Relaxed structures from a DFT study of Sb on Si's site at the 90° Shockley partial in Si (Fd-3m)

They can include metastable forms and reference structures, such as a clean host or a free molecule. Learned potentials proposed many of the starting structures, and made any amorphous part.

The defect in the dipole's cell (SbSi575, charge +1), relaxed in r2SCAN:
576
Lattice="18.8602 -18.9094 0.0129 21.0645 18.9094 -0.0214 0 0 15.3992" pbc="T T T"
Si 19.647 -16.15 0.019
Si 21.834 -15.347 0.019
Si 15.08 -12.991 0.017
Si 21.741 -12.99 0.014
Si 17.301 -12.198 0.017
Si 23.925 -12.161 0.013
Si 10.549 -9.858 0.017
Si 17.266 -9.833 0.013
Si 23.899 -9.82 0.009
Si 19.491 -9.05 0.012
Si 19.52 -6.691 0.012
Si 26.126 -6.701 0.001
Si 8.259 -5.882 0.01
Si 15.072 -5.895 0.006
Si 21.748 -5.903 0.009
Si 28.339 -5.938 0.024
Si 28.381 -3.593 0.033
Si 15.168 -3.529 0.005
Si 21.85 -3.544 0.009
Si 3.682 -2.756 0.02
Si 17.442 -2.756 0.005
Si 24.085 -2.756 0.002
Si 17.736 -0.407 0.013
Si 1.086 0.397 0.031
Si 19.974 0.397 -0.005
Si 20.251 2.747 0.007
Si 34.06 2.696 0.044
Si 7.34 2.79 0.002
Si 13.742 2.893 0.017
Si 22.499 3.546 0.008
Si 15.951 3.604 0.007
Si 36.259 3.554 0.013
Si 16.013 5.939 0.01
Si 22.609 5.904 0.005
Si 29.348 5.877 0.035
Si 31.613 6.648 0.007
Si 18.223 6.709 0.004
Si 24.851 6.685 0.01
Si 11.643 9.06 -0.008
Si 18.247 9.054 0.006
Si 24.888 9.051 0.004
Si 13.849 9.82 0.026
Si 20.454 9.848 -0.001
Si 27.123 9.835 0.016
Si 20.423 12.204 -0.003
Si 27.102 12.21 0.001
Si 16.025 12.928 -0.008
Si 22.631 12.995 -0.005
Si 22.539 15.354 -0.007
Si 18.113 16.128 -0.008
Si 3.351 -0.398 0.081
Si 7.631 0.428 0.072
Si 13.829 12.152 0.059
Si 30.6 -2.884 0.166
Si 29.219 3.5 0.193
Si 13.348 0.611 0.263
Si 31.146 -0.653 0.715
Si 11.135 0.616 1.254
Si 33.358 -0.622 1.677
Si 11.72 -3.423 1.806
Si 10.577 2.866 1.76
Si 18.538 -15.342 1.947
Si 18.429 -12.986 1.94
Si 25.025 -12.959 1.923
Si 13.903 -12.251 1.939
Si 20.635 -12.196 1.937
Si 13.895 -9.859 1.931
Si 20.6 -9.841 1.934
Si 27.186 -9.821 1.908
Si 16.135 -9.061 1.94
Si 29.404 -9.099 1.927
Si 9.43 -9.037 1.945
Si 22.808 -9.042 1.935
Si 29.4 -6.78 1.935
Si 16.167 -6.685 1.942
Si 22.834 -6.692 1.933
Si 9.436 -6.633 1.93
Si 18.414 -5.907 1.938
Si 25.05 -5.912 1.927
Si 11.688 -5.821 1.87
Si 25.138 -3.56 1.929
Si 4.835 -3.532 1.949
Si 18.517 -3.544 1.941
Si 33.757 -2.913 1.932
Si 20.768 -2.753 1.931
Si 14.057 -2.701 1.909
Si 21.041 -0.402 1.914
Si 27.603 -0.434 1.888
Si 23.311 0.389 1.867
Si 37.719 0.401 1.92
Si 23.597 2.739 1.926
Si 4.078 2.761 1.935
Si 16.962 2.754 1.937
Si 32.737 3.393 1.933
Si 19.187 3.546 1.934
Si 25.882 3.498 1.935
Si 6.229 3.608 1.905
Si 12.71 3.729 1.921
Si 32.726 5.806 1.926
Si 19.292 5.9 1.93
Si 25.977 5.875 1.924
Si 12.733 6.036 1.931
Si 14.948 6.736 1.935
Si 21.515 6.699 1.929
Si 8.343 6.766 1.863
Si 28.261 9.047 1.944
Si 14.953 9.063 1.947
Si 21.552 9.058 1.927
Si 17.153 9.842 1.931
Si 23.776 9.849 1.927
Si 17.12 12.184 1.931
Si 23.755 12.213 1.924
Si 19.311 12.985 1.924
Si 25.978 13.012 1.927
Si 19.217 15.335 1.918
Si 21.401 16.142 1.917
Si 21.089 18.5 1.928
Si 16.343 -16.148 1.951
Si 31.596 -6.026 2.026
Si 27.356 -2.791 1.96
Si 7.058 -2.705 1.956
Si 14.528 -0.373 2.01
Si 4.482 0.415 2.001
Si 16.746 0.4 1.961
Si 28.234 6.653 1.977
Si 31.584 -3.704 2.099
Si 6.794 -0.339 2.107
Si 30.388 2.64 2.065
Si 29.796 0.334 2.331
Si 11.233 -0.342 3.462
Si 34.261 0.333 3.687
Si 9.469 3.683 3.695
Si 26.09 -9.071 3.84
Si 12.777 -9.03 3.847
Si 12.793 -6.63 3.825
Si 24.073 -2.761 3.849
Si 10.66 -2.648 3.754
Si 24.289 -0.407 3.826
Si 36.573 -0.421 3.788
Si 1.108 0.405 3.848
Si 26.506 0.368 3.779
Si 33.991 2.7 3.83
Si 13.682 2.781 3.827
Si 36.215 3.533 3.836
Si 22.621 5.906 3.849
Si 9.45 6.007 3.764
Si 24.866 6.689 3.847
Si 24.906 9.065 3.847
Si 20.414 12.194 3.849
Si 27.145 12.26 3.849
Si 22.62 12.986 3.847
Si 22.521 15.342 3.842
Si 18.112 16.142 3.84
Si 19.655 -16.146 3.872
Si 21.839 -15.341 3.872
Si 15.069 -13.01 3.859
Si 21.737 -12.991 3.863
Si 17.292 -12.212 3.861
Si 23.929 -12.194 3.858
Si 10.548 -9.867 3.863
Si 23.891 -9.851 3.856
Si 17.264 -9.848 3.859
Si 19.489 -9.06 3.858
Si 19.521 -6.701 3.857
Si 26.093 -6.744 3.851
Si 28.308 -6.044 3.855
Si 15.055 -5.87 3.864
Si 21.745 -5.906 3.856
Si 8.322 -5.801 3.864
Si 28.331 -3.737 3.865
Si 21.847 -3.551 3.852
Si 34.824 -3.619 3.886
Si 15.127 -3.493 3.87
Si 8.312 -3.386 3.854
Si 3.656 -2.765 3.865
Si 17.42 -2.744 3.867
Si 3.339 -0.405 3.871
Si 17.72 -0.395 3.922
Si 13.43 0.424 3.901
Si 19.991 0.395 3.873
Si 20.261 2.747 3.857
Si 26.975 2.696 3.88
Si 7.296 2.893 3.856
Si 22.508 3.542 3.85
Si 15.897 3.552 3.857
Si 29.354 5.826 3.918
Si 15.99 5.904 3.859
Si 31.607 6.637 3.857
Si 18.204 6.687 3.853
Si 11.642 6.771 3.853
Si 18.236 9.036 3.852
Si 11.638 9.09 3.86
Si 13.857 9.81 3.88
Si 20.443 9.838 3.852
Si 27.144 9.87 3.859
Si 13.844 12.131 3.915
Si 16.022 12.948 3.865
Si 30.465 -2.876 4.026
Si 29.313 3.425 3.995
Si 7.705 0.603 4.123
Si 29.905 -0.625 4.537
Si 9.908 0.607 5.124
Si 27.69 -0.619 5.523
Si 10.444 2.851 5.628
Si 11.71 -3.434 5.739
Si 33.416 -0.436 5.718
Si 37.702 0.394 5.706
Si 8.357 6.748 5.714
Si 21.107 18.509 5.744
Si 16.303 -16.157 5.786
Si 18.511 -15.356 5.792
Si 18.416 -12.997 5.789
Si 25.024 -12.944 5.796
Si 13.943 -12.205 5.783
Si 20.625 -12.207 5.788
Si 20.588 -9.852 5.786
Si 13.916 -9.829 5.77
Si 27.194 -9.829 5.76
Si 22.796 -9.06 5.78
Si 29.4 -9.068 5.795
Si 9.428 -9.044 5.789
Si 16.152 -9.047 5.781
Si 16.181 -6.68 5.778
Si 22.816 -6.715 5.782
Si 29.397 -6.746 5.803
Si 9.434 -6.643 5.785
Si 31.602 -6.006 5.845
Si 18.426 -5.906 5.781
Si 25.027 -5.946 5.776
Si 11.681 -5.831 5.763
Si 25.087 -3.611 5.778
Si 4.819 -3.547 5.78
Si 18.531 -3.548 5.779
Si 27.297 -2.901 5.769
Si 20.781 -2.753 5.779
Si 33.706 -2.799 5.785
Si 7.029 -2.708 5.771
Si 14.017 -2.696 5.818
Si 21.06 -0.403 5.791
Si 4.321 0.408 5.822
Si 16.585 0.405 5.846
Si 23.298 0.402 5.773
Si 16.947 2.748 5.785
Si 4.085 2.773 5.783
Si 23.589 2.752 5.78
Si 19.178 3.539 5.776
Si 25.862 3.53 5.78
Si 32.859 3.509 5.785
Si 6.24 3.63 5.801
Si 12.657 3.582 5.755
Si 12.701 5.927 5.763
Si 19.289 5.897 5.777
Si 25.967 5.896 5.779
Si 32.787 5.882 5.774
Si 14.914 6.692 5.785
Si 21.515 6.69 5.773
Si 28.222 6.67 5.808
Si 14.937 9.03 5.801
Si 21.552 9.05 5.773
Si 28.256 9.056 5.786
Si 17.144 9.812 5.778
Si 23.775 9.838 5.772
Si 17.123 12.153 5.775
Si 23.75 12.202 5.768
Si 19.306 12.986 5.772
Si 25.969 13 5.77
Si 19.219 15.343 5.768
Si 21.406 16.146 5.767
Si 31.581 -3.683 5.898
Si 6.529 -0.373 5.883
Si 14.263 -0.335 5.947
Si 30.637 2.676 5.885
Si 31.231 0.368 6.175
Si 9.814 -0.373 7.309
Si 26.771 0.329 7.537
Si 10.409 -2.681 7.596
Si 24.448 -0.413 7.639
Si 34.522 0.368 7.603
Si 9.465 3.675 7.588
Si 9.441 5.997 7.641
Si 19.649 -16.149 7.715
Si 21.835 -15.347 7.717
Si 15.076 -12.995 7.712
Si 21.741 -12.99 7.713
Si 17.297 -12.2 7.715
Si 23.925 -12.161 7.712
Si 10.55 -9.861 7.714
Si 17.264 -9.835 7.712
Si 23.899 -9.82 7.708
Si 12.786 -9.05 7.696
Si 19.49 -9.051 7.711
Si 26.107 -9.04 7.685
Si 12.815 -6.665 7.674
Si 19.519 -6.691 7.711
Si 26.127 -6.7 7.7
Si 8.259 -5.881 7.709
Si 15.071 -5.896 7.705
Si 21.747 -5.903 7.708
Si 28.339 -5.936 7.723
Si 28.384 -3.591 7.73
Si 34.811 -3.638 7.685
Si 8.186 -3.508 7.698
Si 15.168 -3.53 7.704
Si 21.851 -3.544 7.708
Si 3.682 -2.755 7.72
Si 17.441 -2.757 7.704
Si 24.086 -2.755 7.7
Si 17.735 -0.408 7.713
Si 36.731 -0.414 7.663
Si 1.087 0.397 7.729
Si 19.973 0.396 7.694
Si 20.248 2.746 7.704
Si 27.014 2.69 7.661
Si 34.021 2.703 7.709
Si 7.341 2.79 7.701
Si 13.741 2.893 7.717
Si 29.322 3.435 7.723
Si 22.493 3.546 7.699
Si 15.949 3.603 7.708
Si 36.23 3.55 7.703
Si 29.361 5.834 7.716
Si 16.012 5.938 7.71
Si 22.609 5.904 7.702
Si 31.608 6.648 7.694
Si 11.645 6.738 7.683
Si 18.222 6.708 7.703
Si 24.851 6.685 7.701
Si 11.643 9.06 7.691
Si 18.247 9.053 7.705
Si 24.888 9.051 7.701
Si 13.849 9.82 7.725
Si 20.454 9.849 7.699
Si 27.121 9.84 7.707
Si 20.423 12.204 7.696
Si 27.101 12.213 7.699
Si 16.021 12.936 7.689
Si 22.63 12.996 7.695
Si 22.539 15.354 7.692
Si 18.107 16.131 7.69
Si 3.352 -0.397 7.781
Si 7.631 0.428 7.771
Si 13.828 12.153 7.757
Si 30.597 -2.859 7.856
Si 13.347 0.611 7.963
Si 31.14 -0.616 8.359
Si 11.135 0.616 8.954
Si 33.344 -0.613 9.359
Si 11.72 -3.422 9.505
Si 10.577 2.867 9.46
Si 16.344 -16.147 9.631
Si 18.539 -15.342 9.64
Si 18.429 -12.986 9.636
Si 25.025 -12.96 9.622
Si 13.904 -12.25 9.635
Si 20.635 -12.196 9.636
Si 13.896 -9.858 9.628
Si 20.6 -9.84 9.632
Si 27.186 -9.821 9.607
Si 16.136 -9.06 9.638
Si 29.404 -9.1 9.626
Si 9.431 -9.036 9.639
Si 22.807 -9.042 9.634
Si 29.4 -6.78 9.633
Si 16.167 -6.684 9.641
Si 22.834 -6.692 9.632
Si 9.436 -6.632 9.629
Si 18.415 -5.907 9.637
Si 25.049 -5.912 9.626
Si 11.688 -5.821 9.568
Si 25.138 -3.56 9.627
Si 4.835 -3.532 9.649
Si 18.517 -3.544 9.64
Si 33.751 -2.904 9.629
Si 20.768 -2.753 9.63
Si 14.057 -2.701 9.608
Si 21.04 -0.402 9.612
Si 27.61 -0.434 9.581
Si 23.311 0.388 9.56
Si 37.718 0.401 9.612
Si 23.596 2.739 9.61
Si 4.078 2.761 9.633
Si 16.962 2.754 9.637
Si 32.737 3.396 9.624
Si 19.187 3.546 9.633
Si 25.88 3.501 9.591
Si 6.229 3.608 9.605
Si 12.71 3.729 9.622
Si 32.726 5.808 9.613
Si 19.292 5.9 9.629
Si 25.975 5.877 9.615
Si 12.733 6.036 9.631
Si 14.948 6.737 9.635
Si 21.515 6.699 9.627
Si 28.233 6.656 9.636
Si 8.343 6.766 9.562
Si 28.261 9.05 9.629
Si 14.953 9.064 9.646
Si 21.552 9.058 9.626
Si 17.152 9.843 9.629
Si 23.776 9.849 9.624
Si 17.12 12.184 9.625
Si 23.755 12.213 9.623
Si 19.31 12.986 9.622
Si 25.978 13.011 9.626
Si 19.217 15.336 9.613
Si 21.401 16.142 9.615
Si 21.088 18.5 9.625
Si 31.594 -6.021 9.719
Si 27.356 -2.792 9.657
Si 7.059 -2.705 9.656
Si 14.528 -0.373 9.709
Si 4.481 0.414 9.701
Si 16.745 0.4 9.661
Si 30.387 2.637 9.69
Si 31.578 -3.698 9.783
Si 6.794 -0.339 9.807
Si 29.809 0.333 10.018
Si 11.233 -0.342 11.162
Si 34.267 0.325 11.369
Si 9.468 3.683 11.395
Si 26.088 -9.074 11.539
Si 12.779 -9.027 11.545
Si 12.793 -6.627 11.524
Si 24.073 -2.762 11.548
Si 10.659 -2.648 11.453
Si 24.284 -0.408 11.522
Si 36.58 -0.423 11.482
Si 1.107 0.404 11.546
Si 26.503 0.36 11.469
Si 34.032 2.696 11.492
Si 13.683 2.781 11.527
Si 22.513 3.542 11.542
Si 29.202 3.501 11.51
Si 36.245 3.538 11.525
Si 22.62 5.906 11.546
Si 9.45 6.007 11.464
Si 31.612 6.641 11.544
Si 24.865 6.69 11.54
Si 24.906 9.065 11.544
Si 20.414 12.193 11.548
Si 27.145 12.257 11.546
Si 22.62 12.986 11.546
Si 22.522 15.341 11.54
Si 18.116 16.139 11.537
Si 19.654 -16.147 11.568
Si 21.838 -15.341 11.57
Si 15.074 -13.005 11.554
Si 21.737 -12.992 11.562
Si 17.297 -12.209 11.56
Si 23.928 -12.195 11.557
Si 10.548 -9.862 11.562
Si 23.889 -9.853 11.555
Si 17.266 -9.845 11.558
Si 19.491 -9.059 11.557
Si 19.522 -6.7 11.556
Si 26.089 -6.748 11.55
Si 28.304 -6.051 11.554
Si 15.056 -5.868 11.563
Si 21.746 -5.906 11.556
Si 8.322 -5.802 11.563
Si 28.322 -3.747 11.564
Si 21.846 -3.551 11.552
Si 34.829 -3.626 11.572
Si 15.127 -3.492 11.569
Si 8.311 -3.387 11.554
Si 3.657 -2.766 11.564
Si 17.421 -2.743 11.566
Si 3.338 -0.405 11.57
Si 17.72 -0.394 11.621
Si 13.43 0.424 11.601
Si 19.992 0.395 11.572
Si 20.264 2.747 11.554
Si 26.916 2.698 11.556
Si 7.295 2.893 11.556
Si 15.899 3.553 11.557
Si 15.99 5.904 11.559
Si 29.34 5.879 11.596
Si 18.205 6.687 11.552
Si 11.642 6.771 11.552
Si 18.236 9.036 11.55
Si 11.638 9.091 11.559
Si 13.856 9.812 11.578
Si 20.443 9.838 11.551
Si 27.145 9.866 11.552
Si 13.842 12.134 11.61
Si 16.023 12.944 11.56
Si 30.46 -2.901 11.716
Si 7.704 0.603 11.823
Si 29.89 -0.657 12.212
Si 9.907 0.607 12.824
Si 27.684 -0.616 13.222
Si 10.444 2.851 13.328
Si 11.71 -3.433 13.439
Si 33.474 -0.467 13.412
Si 37.703 0.392 13.405
Si 8.357 6.747 13.414
Si 21.109 18.508 13.443
Si 16.313 -16.158 13.485
Si 18.518 -15.355 13.492
Si 18.418 -12.997 13.489
Si 25.024 -12.945 13.496
Si 13.961 -12.188 13.482
Si 20.626 -12.207 13.488
Si 20.589 -9.851 13.486
Si 13.923 -9.816 13.469
Si 27.194 -9.83 13.46
Si 22.797 -9.061 13.48
Si 29.4 -9.068 13.495
Si 9.428 -9.044 13.489
Si 16.158 -9.041 13.481
Si 16.183 -6.676 13.478
Si 22.816 -6.714 13.482
Si 29.397 -6.746 13.503
Si 9.434 -6.642 13.485
Si 31.603 -6.008 13.545
Si 18.428 -5.903 13.481
Si 25.027 -5.946 13.476
Si 11.682 -5.83 13.463
Si 25.086 -3.61 13.479
Si 4.819 -3.55 13.48
Si 18.532 -3.546 13.479
Si 27.297 -2.901 13.469
Si 20.781 -2.752 13.479
Si 33.724 -2.827 13.483
Si 7.028 -2.708 13.47
Si 14.018 -2.695 13.518
Si 21.059 -0.403 13.49
Si 4.32 0.408 13.522
Si 16.587 0.406 13.545
Si 23.298 0.402 13.471
Si 16.95 2.748 13.484
Si 4.082 2.772 13.483
Si 23.583 2.753 13.48
Si 19.184 3.538 13.476
Si 25.851 3.54 13.48
Si 6.238 3.63 13.5
Si 12.657 3.582 13.454
Si 33.048 3.564 13.48
Si 12.701 5.927 13.462
Si 19.291 5.897 13.477
Si 25.957 5.904 13.478
Si 32.8 5.919 13.473
Si 14.914 6.693 13.485
Si 21.517 6.689 13.473
Si 28.211 6.677 13.509
Si 14.936 9.032 13.499
Si 21.552 9.049 13.473
Si 28.254 9.061 13.487
Si 17.144 9.811 13.476
Si 23.777 9.836 13.472
Si 17.124 12.152 13.472
Si 23.75 12.201 13.468
Si 19.307 12.984 13.471
Si 25.971 12.996 13.47
Si 19.221 15.341 13.466
Si 21.407 16.145 13.467
Si 31.585 -3.684 13.595
Si 6.528 -0.374 13.583
Si 14.264 -0.334 13.647
Sb 30.621 2.674 13.572
Si 31.266 0.171 13.891
Si 9.814 -0.373 15.008
Si 26.766 0.324 15.243
Si 10.409 -2.681 15.296
Si 24.442 -0.413 15.34
Si 34.532 0.358 15.314
Si 9.464 3.675 15.287
Si 9.441 5.997 15.341
Si 12.788 -9.049 15.398
Si 26.107 -9.04 15.385
Si 12.815 -6.663 15.375
Si 34.821 -3.649 15.391
Si 8.186 -3.508 15.398
Si 36.742 -0.417 15.367
Si 26.962 2.69 15.382
Si 11.645 6.738 15.383
